Relaxed structures from a DFT study of interstitial H near the interface of amorphous Al2O3 on amorphous In3GaZn2O8

They can include metastable forms and reference structures, such as a clean host or a free molecule. Learned potentials proposed many of the starting structures, and made any amorphous part.

A periodic cell (Al52Ga10HIn30O158Zn20, net moment 1 μB), relaxed in r2SCAN:
271
Lattice="11 0 0 0 11 0 0 0 26.1985" pbc="T T T"
O 0.314 10.024 0.236
O 7.522 9.485 0.268
In 8.241 3.525 0.386
O 5.485 7.185 0.604
In 2.564 3.724 0.671
Zn 3.664 0.349 0.831
Zn 6.975 0.276 0.825
O 1.383 7.542 0.923
O 9.2 5.203 0.977
O 5.974 3.193 1.147
Ga 5.724 5.262 1.051
In 3.468 7.432 1.191
In 9.343 9.09 1.153
O 3.851 5.215 1.429
In 0.106 5.923 1.437
Zn 0.053 2.32 1.637
O 9.177 2.235 1.676
O 3.249 9.63 1.74
O 3.278 2.014 1.914
Zn 1.335 9.86 1.981
O 1.018 3.923 2.264
O 5.823 0.126 2.387
O 9.483 7.45 2.411
O 0.852 0.753 2.635
O 8.847 10.539 2.591
O 6.526 5.652 2.728
Zn 8.459 5.71 2.717
In 5.34 2.127 2.804
O 3.952 7.246 3.218
Ga 2.342 1.528 3.506
Zn 8.887 2.722 3.513
Zn 4.162 5.192 3.459
O 0.623 6.482 3.574
O 0.264 9.387 3.613
In 4.276 9.443 3.608
Ga 10.266 0.002 3.685
O 7.174 1.965 3.933
O 9.453 4.509 4.001
Ga 10.237 7.681 4.122
In 7.252 10.713 4.146
O 4.736 3.523 4.201
O 6.177 8.923 4.167
O 3.581 0.37 4.278
In 0.664 4.401 4.327
Zn 2.33 7.1 4.369
O 10.074 1.554 4.608
In 6.445 6.897 4.593
O 2.669 5.264 4.834
O 1.798 2.574 4.911
O 8.571 7.141 5.016
O 2.965 8.716 5.246
Zn 1.197 9.475 5.387
O 8.975 10.204 5.467
In 6.332 2.89 5.631
O 6.871 5.006 5.676
O 10.892 8.063 5.891
O 6.382 0.474 5.99
Zn 4.336 0.504 6.065
In 8.98 4.992 6.07
In 3.152 3.904 6.243
O 0.129 4.841 6.304
O 5.167 6.933 6.275
In 9.179 1.078 6.476
Zn 1.206 1.581 6.547
O 4.538 2.378 6.616
O 8.146 2.969 6.753
In 8.931 8.424 6.841
O 1.188 10.648 6.867
Zn 0.413 6.55 7.107
In 3.909 8.255 7.161
Zn 5.887 5.489 7.328
O 10.64 1.998 7.527
O 4.315 10.307 7.628
O 9.395 6.429 7.661
O 2.147 2.826 7.762
O 1.809 7.751 7.892
O 7.205 8.742 7.966
In 6.452 10.756 8.019
O 4.194 4.717 8.085
Ga 0.961 9.466 8.233
O 8.387 0.547 8.37
In 4.025 2.538 8.716
O 10.2 9.146 8.793
O 5.97 1.707 8.921
In 7.8 2.776 8.86
O 6.853 4.826 8.92
In 0.398 3.023 9.117
Zn 8.666 5.598 9.255
O 4.402 8.028 9.267
O 9.464 3.851 9.723
Zn 2.304 7.493 9.84
In 6.597 8.155 9.91
O 1.836 9.653 9.857
In 3.974 10.115 9.888
O 3.27 1.087 10.029
In 4.849 5.205 10.062
In 9.28 0.059 10.174
O 6.103 10.201 10.199
Ga 10.184 8.04 10.346
O 10.856 1.349 10.404
O 1.85 3.731 10.411
O 8.53 7.19 10.423
O 0.556 6.894 10.64
Zn 1.496 0.432 10.674
O 4.658 3.249 10.731
Zn 5.983 1.645 10.932
O 7.972 1.665 10.877
O 3.227 6.298 11.079
O 6.046 6.486 11.177
O 9.885 9.502 11.528
Ga 3.021 2.725 11.565
In 9.265 2.939 11.85
In 1.449 5.294 11.864
O 3.749 9.533 12.017
Zn 7.892 6.362 12.149
O 2.113 1.273 12.335
In 4.511 7.479 12.302
O 10.847 4.019 12.459
O 7.991 4.513 12.639
O 5.313 1.23 12.689
O 6.268 8.577 12.681
Zn 5.54 10.348 12.771
O 2.905 4.049 12.858
O 10.018 1.389 13.303
Ga 9.932 8.939 13.299
O 8.716 7.537 13.516
Ga 0.837 1.429 13.601
In 2.463 9.468 13.643
O 0.634 8.367 13.749
O 3.408 7.536 14.008
O 0.939 5.641 14.072
Ga 5.893 2.032 14.209
Al 10.965 4.213 14.187
O 5.681 3.881 14.26
Al 7.519 4.189 14.302
Zn 3.849 4.476 14.362
O 7.7 2.395 14.495
In 7.147 8.516 14.574
O 1.307 10.938 14.581
O 0.931 2.859 14.748
O 6.355 10.462 14.67
O 9.399 9.901 14.82
Al 0.758 7.086 14.968
O 9.475 4.456 15.134
In 9.154 1.058 15.211
O 7.287 5.676 15.373
O 3.069 9.39 15.738
Al 3.641 7.636 15.844
O 5.242 1.565 15.938
O 4.041 5.763 15.891
O 10.216 7.247 15.881
O 5.618 7.675 15.931
Al 8.967 5.977 15.981
O 1.926 6.9 16.247
Al 6.148 0.061 16.288
O 3.001 3.519 16.286
Al 9.76 8.952 16.312
Al 1.811 10.524 16.266
Al 5.759 5.846 16.381
Al 1.227 2.634 16.501
O 8.077 8.442 16.629
O 10.393 2.044 16.708
Al 2.373 5.191 16.68
O 7.834 0.379 16.794
O 2.059 1.138 16.887
O 0.275 9.727 16.941
Al 4.531 2.867 16.951
O 0.645 4.314 17.037
O 5.717 4.182 17.228
Al 9.771 3.601 17.334
O 5.492 9.848 17.39
Al 6.521 8.27 17.477
O 8.884 5.189 17.575
O 8.03 2.9 17.789
O 3.853 7.75 17.866
O 6.599 6.41 17.962
Al 7.25 4.464 18.108
O 2.57 10.267 18.238
Al 7.907 1.249 18.323
Al 4.064 9.412 18.312
O 2.538 5.302 18.439
O 4.188 2.044 18.456
Al 2.532 1.147 18.712
Al 0.814 9.636 18.676
O 1.421 2.583 18.819
Al 2.677 6.967 18.925
O 6.452 0.641 19.149
Al 1.084 4.383 19.058
O 10.183 3.509 19.156
O 1.306 8.017 19.166
O 6.79 8.559 19.239
O 10.125 9.109 19.27
O 9.297 0.911 19.371
O 0.027 5.774 19.44
Al 10.86 1.873 19.523
O 0.747 0.218 19.571
Al 7.189 6.828 19.678
O 7.469 4.755 19.868
Al 9.414 5.051 19.92
Al 10.634 7.454 19.896
Al 5.051 1.581 19.962
O 8.897 6.826 20.027
O 4.503 9.397 20.115
Al 6.349 10.043 20.237
Al 9.448 10.375 20.251
O 3.323 0.915 20.41
O 3.387 6.799 20.535
O 5.893 6.419 20.85
O 1.811 4.342 20.907
O 5.879 2.871 20.963
O 7.931 10.215 21.044
Al 4.788 7.803 21.223
O 0.397 1.925 21.277
Al 6.115 4.669 21.301
O 5.55 0.397 21.37
Al 0.907 0.214 21.47
Al 3.763 10.509 21.466
O 9.808 4.655 21.613
O 0.111 7.45 21.617
O 2.037 9.85 21.556
Al 2.909 5.527 21.652
O 10.364 10.422 21.743
O 6.102 8.797 21.98
Al 1.34 3.115 22.078
O 4.329 4.605 22.227
Al 6.493 1.716 22.281
Al 1.65 8.174 22.364
Al 0.063 5.771 22.516
O 3.587 8.293 22.531
Al 7.492 9.588 22.628
O 8.143 2.33 22.685
O 7.132 4.883 22.829
O 1.847 6.339 22.822
O 2.721 2.413 23.012
Al 8.796 4.142 22.984
O 0.606 4.062 23.328
O 3.965 10.914 23.284
O 0.992 0.427 23.441
O 8.893 8.882 23.446
Al 10.354 9.969 23.419
O 7.028 0.117 23.535
Al 4.105 3.398 23.508
O 5.544 2.369 23.674
O 9.73 5.894 23.738
Al 2.631 0.853 23.881
O 0.665 8.794 23.865
O 4.889 6.449 24.137
Al 4.204 7.996 24.113
Al 8.523 1.507 24.243
Al 6.45 5.763 24.23
Al 5.417 10.874 24.325
Al 9.13 7.368 24.409
O 9.795 0.292 24.564
O 9.343 3.335 24.599
O 7.446 7.11 24.847
O 5.401 9.152 24.781
Al 0.083 3.753 24.961
Al 0.516 0.528 25.338
O 3.966 3.369 25.292
O 2.853 8.463 25.272
H 2.936 9.436 25.387
O 2.367 0.392 25.541
O 7.434 1.792 25.634
Al 5.66 2.603 25.59
O 6.519 4.59 25.55
Al 0.817 8.401 25.629
O 5.161 0.784 25.821
O 0.507 2.238 25.848
O 10.112 7.8 25.792
Al 6.495 8.236 25.849
O 0.994 4.873 25.958

A periodic cell (Al52Ga10HIn30O158Zn20, charge -1), relaxed in r2SCAN:
271
Lattice="11 0 0 0 11 0 0 0 26.1985" pbc="T T T"
O 0.33 10.035 0.147
O 7.595 9.549 0.244
In 8.203 3.546 0.303
O 5.514 7.225 0.621
In 2.575 3.671 0.706
O 9.254 5.111 1.002
Ga 5.719 5.312 1.011
Zn 4.225 0.205 1.142
Zn 7.586 0.461 1.092
O 5.976 3.214 1.085
In 3.43 7.449 1.098
O 1.282 7.67 1.095
In 9.403 9.006 1.093
O 3.846 5.211 1.393
In 0.123 5.918 1.439
O 9.049 2.094 1.577
Zn 10.985 2.218 1.606
O 3.292 9.626 1.763
O 3.347 1.964 1.945
Zn 1.337 9.781 1.938
O 5.946 0.267 2.234
O 0.975 3.803 2.243
O 9.43 7.411 2.4
O 8.844 10.507 2.535
O 0.831 0.683 2.606
O 6.515 5.618 2.715
Zn 8.449 5.655 2.699
In 5.398 2.242 2.799
O 3.83 7.197 3.169
Zn 4.136 5.199 3.429
Ga 2.346 1.434 3.47
Zn 8.878 2.668 3.461
O 0.539 6.382 3.582
O 0.238 9.327 3.609
In 4.161 9.278 3.707
Ga 10.246 10.934 3.701
O 7.176 1.939 3.96
O 9.417 4.439 3.983
Ga 10.202 7.636 4.112
O 6.138 8.884 4.073
In 7.199 10.672 4.148
O 4.754 3.565 4.239
O 3.556 0.254 4.284
In 0.63 4.284 4.313
Zn 2.23 7.011 4.357
O 10.066 1.53 4.565
In 6.457 6.857 4.578
O 2.617 5.185 4.789
O 1.815 2.483 4.892
O 8.555 7.112 5.021
O 2.889 8.582 5.303
Zn 1.156 9.431 5.389
O 8.978 10.182 5.403
In 6.333 2.858 5.667
O 6.876 4.972 5.686
O 10.873 8.007 5.893
O 6.37 0.418 5.991
Zn 4.322 0.442 6.061
In 8.975 4.948 6.064
In 3.167 3.853 6.199
O 0.108 4.777 6.292
O 5.185 6.929 6.264
In 9.179 1.049 6.454
Zn 1.238 1.519 6.547
O 4.529 2.314 6.607
O 8.156 2.932 6.764
In 8.929 8.38 6.851
O 1.208 10.589 6.875
Zn 0.405 6.488 7.105
In 3.885 8.184 7.198
Zn 5.893 5.476 7.326
O 10.66 1.909 7.524
O 4.308 10.249 7.636
O 2.143 2.811 7.745
O 9.393 6.386 7.663
O 1.784 7.688 7.929
O 7.211 8.717 7.981
In 6.442 10.723 8.03
O 4.199 4.687 8.061
Ga 0.953 9.416 8.245
O 8.379 0.523 8.358
In 4.016 2.518 8.705
O 10.189 9.114 8.807
O 5.96 1.68 8.918
In 7.797 2.747 8.867
O 6.849 4.798 8.926
In 0.392 2.995 9.092
Zn 8.66 5.571 9.26
O 4.4 7.982 9.296
O 9.47 3.826 9.728
Zn 2.284 7.457 9.872
In 6.595 8.128 9.927
O 1.824 9.624 9.871
In 3.958 10.092 9.884
O 3.245 1.072 10.025
In 4.846 5.191 10.049
In 9.268 0.03 10.168
O 6.086 10.178 10.219
O 10.831 1.342 10.421
O 1.821 3.698 10.42
O 8.528 7.155 10.441
Ga 10.178 8.013 10.365
Zn 1.469 0.408 10.672
O 4.645 3.232 10.723
O 0.547 6.869 10.69
Zn 5.976 1.644 10.93
O 7.965 1.652 10.883
O 3.22 6.259 11.098
O 6.045 6.447 11.204
O 9.884 9.479 11.545
Ga 3.01 2.689 11.55
In 9.284 2.917 11.847
In 1.442 5.256 11.882
O 3.748 9.508 12.014
Zn 7.89 6.334 12.166
O 2.102 1.238 12.336
In 4.508 7.453 12.305
O 10.826 4.027 12.515
O 5.302 1.211 12.683
O 8.008 4.49 12.68
O 6.27 8.561 12.684
Zn 5.547 10.331 12.726
O 2.887 3.998 12.863
O 10.02 1.385 13.323
Ga 9.934 8.911 13.309
O 8.714 7.509 13.542
Ga 0.842 1.415 13.614
In 2.459 9.455 13.633
O 0.635 8.34 13.762
O 3.404 7.528 14.01
O 0.973 5.607 14.133
Ga 5.888 1.985 14.212
Al 10.977 4.193 14.243
O 5.653 3.84 14.261
Al 7.463 4.157 14.31
Zn 3.821 4.437 14.371
O 7.69 2.378 14.522
In 7.152 8.53 14.57
O 1.296 10.912 14.581
O 6.363 10.478 14.664
O 0.94 2.829 14.778
O 9.395 9.886 14.825
Al 0.768 7.072 14.989
In 9.166 1.051 15.226
O 9.521 4.418 15.26
O 7.287 5.634 15.39
O 3.084 9.392 15.729
Al 3.647 7.639 15.84
O 4.04 5.76 15.882
O 10.223 7.237 15.897
O 5.626 7.669 15.921
O 5.241 1.554 15.95
Al 8.957 5.985 16.008
Al 6.157 0.058 16.292
O 3.008 3.519 16.29
O 1.938 6.918 16.27
Al 9.765 8.942 16.317
Al 1.819 10.512 16.258
Al 5.751 5.844 16.387
Al 1.239 2.627 16.542
O 8.082 8.417 16.628
O 10.401 2.036 16.737
Al 2.377 5.197 16.675
O 7.844 0.37 16.802
O 2.076 1.122 16.877
O 0.281 9.722 16.937
Al 4.532 2.862 16.953
O 0.662 4.332 17.028
O 5.707 4.184 17.239
Al 9.766 3.632 17.27
O 5.497 9.844 17.383
Al 6.52 8.267 17.475
O 8.876 5.217 17.616
O 8.025 2.913 17.766
O 3.868 7.754 17.863
O 6.584 6.418 17.964
Al 7.243 4.469 18.114
O 2.578 10.259 18.237
Al 7.908 1.266 18.318
Al 4.075 9.413 18.318
O 2.546 5.312 18.437
O 4.181 2.037 18.451
Al 2.526 1.137 18.707
Al 0.82 9.645 18.672
O 1.425 2.593 18.764
Al 2.678 6.981 18.913
Al 1.075 4.398 19.035
O 6.451 0.653 19.139
O 10.191 3.529 19.118
O 1.303 8.026 19.157
O 6.799 8.575 19.231
O 10.127 9.129 19.266
O 9.296 0.93 19.366
O 0.03 5.796 19.427
O 0.758 0.24 19.542
Al 10.86 1.891 19.482
Al 7.184 6.845 19.679
O 7.459 4.771 19.869
Al 9.412 5.067 19.881
Al 10.631 7.471 19.892
Al 5.046 1.591 19.954
O 8.895 6.842 20.018
O 4.503 9.411 20.117
Al 6.349 10.048 20.243
Al 9.451 10.397 20.244
O 3.309 0.93 20.413
O 3.381 6.833 20.53
O 5.865 2.896 20.935
O 1.806 4.349 20.875
O 5.892 6.449 20.852
O 7.938 10.232 21.041
O 0.411 1.948 21.238
Al 6.106 4.695 21.296
Al 4.775 7.814 21.268
O 5.547 0.422 21.359
Al 0.926 0.241 21.456
O 2.037 9.859 21.529
Al 3.758 10.517 21.459
O 9.809 4.659 21.578
Al 2.897 5.541 21.616
O 0.096 7.476 21.614
O 10.381 10.452 21.727
O 6.098 8.834 21.957
Al 1.336 3.138 22.061
O 4.329 4.641 22.181
Al 6.464 1.757 22.262
Al 1.662 8.188 22.361
Al 0.051 5.779 22.487
O 8.127 2.337 22.65
O 3.579 8.302 22.571
Al 7.487 9.599 22.619
O 7.138 4.908 22.816
O 1.829 6.335 22.783
O 2.748 2.49 22.994
Al 8.798 4.156 22.961
O 0.595 4.071 23.316
O 3.96 10.936 23.264
O 1.042 0.513 23.42
O 8.889 8.858 23.404
Al 10.332 9.919 23.373
O 7.014 0.116 23.532
Al 4.122 3.488 23.51
O 5.553 2.45 23.648
O 9.705 5.884 23.701
Al 2.681 0.943 23.847
O 0.692 8.842 23.83
O 4.899 6.445 24.093
Al 8.47 1.478 24.19
Al 6.473 5.818 24.215
Al 4.1 7.952 24.206
Al 5.404 10.825 24.329
Al 9.142 7.361 24.392
O 9.776 0.283 24.478
O 9.347 3.336 24.571
O 7.459 7.168 24.849
O 5.359 9.129 24.804
Al 0.086 3.759 24.955
Al 0.448 0.524 25.25
O 3.952 3.387 25.284
O 2.77 8.198 25.332
O 2.362 0.412 25.542
O 7.41 1.79 25.587
Al 5.619 2.537 25.57
O 6.563 4.681 25.552
Al 0.937 8.374 25.599
H 2.635 10.478 25.594
O 5.022 0.819 25.705
O 10.198 7.746 25.73
O 0.507 2.211 25.81
Al 6.518 8.302 25.877
O 1.012 4.862 25.97

A periodic cell (Al52Ga10HIn30O158Zn20, charge +1), relaxed in r2SCAN:
271
Lattice="11 0 0 0 11 0 0 0 26.1985" pbc="T T T"
In 8.21 3.566 0.315
O 7.54 9.525 0.321
O 0.316 10.009 0.257
O 5.485 7.17 0.601
In 2.55 3.651 0.69
Ga 5.693 5.287 1.042
Zn 4.156 0.205 1.133
Zn 7.487 0.441 1.085
O 5.954 3.264 1.142
O 9.207 5.138 1.075
In 3.428 7.423 1.119
In 9.376 9.027 1.099
O 1.293 7.645 1.156
O 3.811 5.192 1.429
In 0.09 5.925 1.452
O 9.042 2.138 1.63
Zn 10.959 2.274 1.657
O 3.273 9.628 1.797
O 3.318 1.963 1.964
Zn 1.332 9.773 1.99
O 5.894 0.242 2.318
O 0.97 3.837 2.292
O 9.405 7.451 2.436
O 0.817 0.712 2.635
O 8.812 10.531 2.559
Zn 8.413 5.695 2.748
In 5.371 2.233 2.812
O 6.479 5.657 2.764
O 3.848 7.209 3.194
Zn 4.101 5.186 3.44
Ga 2.324 1.469 3.494
Zn 8.849 2.707 3.486
O 0.516 6.415 3.617
O 0.214 9.366 3.64
In 4.16 9.309 3.71
Ga 10.247 10.989 3.657
O 7.153 1.963 3.975
O 9.398 4.465 4.028
Ga 10.173 7.668 4.134
O 6.112 8.911 4.154
In 7.193 10.694 4.165
O 3.505 0.266 4.314
O 4.719 3.554 4.257
In 0.612 4.327 4.341
Zn 2.222 7.035 4.338
O 10.028 1.533 4.587
In 6.42 6.875 4.596
O 2.607 5.217 4.823
O 1.786 2.512 4.914
O 8.521 7.127 5.04
O 2.865 8.608 5.294
Zn 1.133 9.454 5.404
O 8.916 10.188 5.466
In 6.31 2.872 5.676
O 6.852 4.985 5.7
O 10.836 8.042 5.91
O 6.341 0.455 5.994
Zn 4.297 0.471 6.068
In 8.952 4.968 6.09
In 3.143 3.865 6.212
O 0.092 4.811 6.319
O 5.142 6.919 6.267
In 9.167 1.06 6.473
Zn 1.201 1.554 6.566
O 4.508 2.337 6.623
O 8.127 2.943 6.77
In 8.899 8.404 6.859
O 1.169 10.626 6.879
Zn 0.378 6.526 7.11
In 3.866 8.205 7.178
Zn 5.866 5.479 7.334
O 10.623 1.986 7.52
O 4.297 10.256 7.611
O 9.365 6.409 7.673
O 2.126 2.828 7.758
O 1.772 7.726 7.906
O 7.174 8.723 7.965
In 6.431 10.74 8.015
O 4.175 4.707 8.07
Ga 0.936 9.448 8.245
O 8.37 0.523 8.365
In 4 2.535 8.717
O 10.174 9.138 8.788
O 5.958 1.703 8.905
In 7.786 2.77 8.872
O 6.83 4.818 8.925
In 0.382 3.022 9.114
Zn 8.641 5.59 9.278
O 4.392 8.002 9.259
O 9.449 3.845 9.722
Zn 2.258 7.502 9.858
In 6.574 8.149 9.914
O 1.819 9.629 9.863
In 3.962 10.085 9.877
O 3.274 1.045 9.981
In 4.81 5.209 10.057
In 9.285 0.076 10.167
O 6.089 10.195 10.178
O 10.878 1.332 10.372
O 1.834 3.754 10.403
O 8.497 7.201 10.415
Ga 10.148 8.051 10.353
O 0.508 6.894 10.633
Zn 1.522 0.442 10.664
O 4.63 3.247 10.717
Zn 5.959 1.602 10.899
O 7.966 1.668 10.866
O 3.199 6.318 11.073
O 6.015 6.484 11.163
O 9.857 9.522 11.515
Ga 3.005 2.788 11.584
In 9.219 2.959 11.878
In 1.417 5.322 11.861
O 3.751 9.535 12.009
Zn 7.871 6.413 12.162
O 2.126 1.316 12.315
In 4.498 7.474 12.313
O 10.828 4.026 12.443
O 7.971 4.56 12.621
O 5.324 1.226 12.659
O 6.269 8.561 12.673
Zn 5.532 10.339 12.79
O 2.911 4.121 12.854
O 10.027 1.395 13.272
Ga 9.939 8.986 13.3
O 8.729 7.581 13.502
Ga 0.844 1.456 13.584
In 2.474 9.494 13.647
O 0.644 8.405 13.72
O 0.907 5.689 14.033
O 3.407 7.555 14.019
Ga 5.912 2.071 14.149
Al 10.953 4.25 14.167
O 5.675 3.918 14.252
Al 7.514 4.245 14.292
O 7.722 2.441 14.419
Zn 3.84 4.548 14.376
In 7.154 8.526 14.58
O 1.324 10.977 14.572
O 0.929 2.899 14.716
O 6.341 10.456 14.659
O 9.42 9.943 14.819
Al 0.765 7.127 14.948
O 9.465 4.493 15.111
In 9.163 1.099 15.187
O 7.297 5.767 15.328
O 3.081 9.428 15.728
O 5.262 1.604 15.864
O 4.062 5.829 15.923
O 10.223 7.296 15.861
Al 3.644 7.683 15.868
Al 8.979 6.025 15.958
O 5.619 7.742 15.952
O 3.025 3.6 16.232
O 1.924 6.939 16.236
Al 6.134 0.09 16.266
Al 9.772 8.995 16.319
Al 1.842 10.575 16.267
Al 5.789 5.927 16.383
Al 1.251 2.684 16.461
O 8.083 8.5 16.63
O 7.83 0.432 16.738
O 10.417 2.079 16.696
Al 2.388 5.251 16.709
O 2.141 1.212 16.819
Al 4.603 2.969 16.826
O 0.303 9.766 16.932
O 0.67 4.346 17.03
O 5.796 4.252 17.149
Al 9.793 3.646 17.327
O 5.479 9.902 17.411
O 8.903 5.235 17.544
Al 6.533 8.329 17.497
O 8.059 2.943 17.786
O 3.837 7.801 17.921
O 6.62 6.47 17.969
Al 7.285 4.521 18.096
O 2.577 10.348 18.218
Al 7.944 1.278 18.276
O 4.307 2.2 18.344
Al 4.065 9.464 18.375
O 2.531 5.347 18.473
Al 2.696 1.27 18.605
Al 0.825 9.652 18.663
O 1.451 2.576 18.803
Al 2.707 6.997 19.018
O 6.504 0.667 19.101
O 10.217 3.536 19.139
Al 1.079 4.396 19.076
O 10.121 9.074 19.218
O 9.306 0.895 19.331
O 1.362 8.09 19.286
O 6.805 8.604 19.255
O 0.025 5.802 19.448
Al 10.869 1.868 19.462
O 0.689 0.171 19.614
Al 7.194 6.867 19.712
Al 5.182 1.694 19.843
O 7.486 4.819 19.855
Al 10.652 7.47 19.949
Al 9.415 5.075 19.957
O 8.907 6.856 20.108
O 3.53 1.019 20.223
O 4.497 9.455 20.181
Al 6.38 10.077 20.245
Al 9.458 10.345 20.215
O 3.384 6.777 20.639
O 5.947 2.948 20.923
O 1.769 4.324 20.931
O 5.888 6.468 20.89
O 7.957 10.195 21.062
O 0.299 1.959 21.24
O 5.67 0.494 21.336
Al 6.117 4.722 21.333
Al 0.777 0.282 21.432
Al 4.741 7.827 21.376
Al 3.952 10.766 21.436
O 9.8 4.605 21.632
Al 2.91 5.456 21.702
O 0.17 7.373 21.673
O 10.383 10.294 21.721
O 2.241 10.517 21.905
O 6.058 8.856 22.049
Al 1.31 3.062 22.083
Al 6.494 1.818 22.269
O 4.298 4.513 22.259
Al 0.052 5.656 22.545
Al 1.615 7.926 22.609
O 3.404 8.326 22.615
O 8.151 2.31 22.747
Al 7.505 9.579 22.656
O 7.15 4.891 22.842
O 1.834 6.168 22.936
O 2.663 2.245 22.95
Al 8.797 4.113 23.035
O 4.153 10.968 23.275
O 0.585 3.971 23.361
O 0.692 0.484 23.536
Al 2.487 0.489 23.511
Al 4.022 3.26 23.505
O 8.922 8.867 23.457
Al 10.364 10.002 23.454
O 7.068 0.081 23.62
O 5.559 2.4 23.678
O 9.723 5.866 23.746
O 4.955 6.584 23.931
O 0.688 8.808 23.901
Al 6.452 5.822 24.212
Al 4.099 8.037 24.219
Al 8.384 1.355 24.267
Al 9.157 7.356 24.415
Al 5.448 10.881 24.43
O 9.661 0.209 24.719
O 9.354 3.359 24.666
O 7.469 7.146 24.887
O 5.328 9.173 24.909
Al 0.093 3.707 25.006
O 2.342 0.21 25.337
O 3.918 3.38 25.283
Al 0.423 0.516 25.353
O 2.761 8.173 25.373
O 6.495 4.657 25.545
H 2.627 10.302 25.53
Al 5.602 2.599 25.598
O 7.383 1.809 25.666
Al 0.924 8.357 25.677
O 5.072 0.859 25.826
O 10.194 7.718 25.794
O 0.562 2.197 25.921
Al 6.502 8.275 25.893
O 0.982 4.852 26.007
